Relaxed structures: Fm-3m Cu(100) on Fm-3m ScAs(100)

9 cells of Cu(100) on 4 of ScAs(100), with [01-1] along [011]; the film is strained by +2.2% and +2.2% in the plane and −3.2% along its normal. The learned potential PET-MAD placed the film on the substrate, for up to three pairs of terminations. DFT then relaxed up to 6 Å on each side of the interface, with the rest of the substrate held and the rest of the film rigid, and the same atoms of each slab alone.

The interface (As20Cu63Sc20), relaxed in r2SCAN+rVV10:
103
Lattice="7.7361 0 0 0 7.7361 0 0 0 38.4" pbc="T T F"
As 1.936 1.936 7.465
As 5.804 1.936 7.465
As 1.936 5.804 7.465
As 5.804 5.804 7.465
Sc 3.866 0.005 7.645
Sc 7.734 0.005 7.645
Sc 3.866 3.873 7.645
Sc 7.734 3.873 7.645
As 3.867 0.001 10.284
As 7.735 0.001 10.284
Sc 1.934 1.936 10.263
Sc 5.802 1.936 10.263
As 3.867 3.869 10.284
As 7.735 3.869 10.284
Sc 1.934 5.804 10.263
Sc 5.802 5.804 10.263
Sc 0 0 13.002
Sc 3.868 0 13.002
As 1.934 1.934 13.002
As 5.802 1.934 13.002
Sc 0 3.868 13.002
Sc 3.868 3.868 13.002
As 1.934 5.802 13.002
As 5.802 5.802 13.002
Sc 1.934 1.934 15.721
Sc 5.802 1.935 15.678
As 0.012 3.88 15.733
As 3.856 3.88 15.733
Sc 1.934 5.802 15.704
Sc 5.802 5.802 15.72
As 0.012 7.725 15.733
As 3.856 7.725 15.733
Sc 3.897 0.03 18.369
Sc 7.706 0.031 18.369
As 5.802 1.934 18.374
Sc 3.899 3.839 18.369
Sc 7.706 3.838 18.369
As 1.934 1.935 18.581
As 5.802 5.803 18.581
As 1.934 5.803 18.899
Cu 0.639 1.938 20.689
Cu 3.231 1.938 20.689
Cu 5.803 1.939 20.701
Cu 5.802 4.51 20.689
Cu 5.803 7.102 20.688
Cu 0.677 4.55 20.87
Cu 3.188 4.552 20.869
Cu 0.681 7.06 20.869
Cu 3.191 7.062 20.872
Cu 4.518 0.653 22.435
Cu 7.089 0.651 22.434
Cu 4.516 3.224 22.434
Cu 7.088 3.223 22.435
Cu 1.934 0.678 22.519
Cu 1.935 3.199 22.518
Cu 4.542 5.806 22.519
Cu 7.063 5.806 22.519
Cu 1.934 5.806 22.626
Cu 0.621 1.938 24.201
Cu 3.249 1.938 24.201
Cu 5.803 1.938 24.168
Cu 0.623 4.494 24.211
Cu 3.246 4.495 24.211
Cu 5.803 4.492 24.201
Cu 0.623 7.118 24.211
Cu 3.246 7.118 24.21
Cu 5.803 7.12 24.201
Cu 1.935 0.649 25.911
Cu 4.513 0.649 25.911
Cu 7.092 0.649 25.911
Cu 1.935 3.227 25.911
Cu 4.513 3.227 25.911
Cu 7.092 3.227 25.911
Cu 1.935 5.806 25.911
Cu 4.513 5.806 25.911
Cu 7.092 5.806 25.911
Cu 0.645 1.938 27.606
Cu 3.224 1.938 27.606
Cu 5.803 1.938 27.606
Cu 0.645 4.517 27.606
Cu 3.224 4.517 27.606
Cu 5.803 4.517 27.606
Cu 0.645 7.096 27.606
Cu 3.224 7.096 27.606
Cu 5.803 7.096 27.606
Cu 1.934 0.647 29.334
Cu 4.512 0.647 29.334
Cu 7.091 0.647 29.334
Cu 1.934 3.226 29.334
Cu 4.512 3.226 29.334
Cu 7.091 3.226 29.334
Cu 1.934 5.805 29.334
Cu 4.512 5.805 29.334
Cu 7.091 5.805 29.334
Cu 0.645 1.937 30.996
Cu 3.224 1.937 30.996
Cu 5.802 1.937 30.996
Cu 0.645 4.515 30.996
Cu 3.224 4.515 30.996
Cu 5.802 4.515 30.996
Cu 0.645 7.094 30.996
Cu 3.224 7.094 30.996
Cu 5.802 7.094 30.996

The strained slab of Fm-3m Cu(100) alone (Cu63), relaxed in r2SCAN+rVV10:
63
Lattice="7.7361 0 0 0 7.7361 0 0 0 24" pbc="T T F"
Cu 0.645 1.937 6.842
Cu 3.224 1.938 6.842
Cu 5.802 1.938 6.842
Cu 0.645 4.516 6.842
Cu 3.223 4.517 6.842
Cu 5.802 4.516 6.842
Cu 0.645 7.094 6.842
Cu 3.223 7.094 6.842
Cu 5.802 7.095 6.842
Cu 1.934 0.648 8.519
Cu 4.513 0.648 8.519
Cu 7.092 0.648 8.519
Cu 1.934 3.227 8.519
Cu 4.513 3.227 8.519
Cu 7.092 3.227 8.519
Cu 1.934 5.805 8.52
Cu 4.513 5.805 8.519
Cu 7.091 5.806 8.519
Cu 0.645 1.938 10.256
Cu 3.224 1.938 10.256
Cu 5.802 1.938 10.256
Cu 0.645 4.516 10.256
Cu 3.224 4.516 10.256
Cu 5.802 4.516 10.256
Cu 0.645 7.095 10.256
Cu 3.224 7.095 10.256
Cu 5.802 7.095 10.256
Cu 1.934 0.648 12.001
Cu 4.513 0.648 12.001
Cu 7.092 0.648 12.001
Cu 1.934 3.227 12.001
Cu 4.513 3.227 12.001
Cu 7.092 3.227 12.001
Cu 1.934 5.806 12.001
Cu 4.513 5.806 12.001
Cu 7.092 5.806 12.001
Cu 0.645 1.938 13.696
Cu 3.224 1.938 13.696
Cu 5.802 1.938 13.696
Cu 0.645 4.516 13.696
Cu 3.224 4.516 13.696
Cu 5.802 4.516 13.696
Cu 0.645 7.095 13.696
Cu 3.224 7.095 13.696
Cu 5.802 7.095 13.696
Cu 1.933 0.647 15.424
Cu 4.512 0.647 15.424
Cu 7.091 0.647 15.424
Cu 1.933 3.225 15.424
Cu 4.512 3.225 15.424
Cu 7.091 3.225 15.424
Cu 1.933 5.804 15.424
Cu 4.512 5.804 15.424
Cu 7.091 5.804 15.424
Cu 0.644 1.936 17.086
Cu 3.223 1.936 17.086
Cu 5.802 1.936 17.086
Cu 0.644 4.515 17.086
Cu 3.223 4.515 17.086
Cu 5.802 4.515 17.086
Cu 0.644 7.093 17.086
Cu 3.223 7.093 17.086
Cu 5.802 7.093 17.086
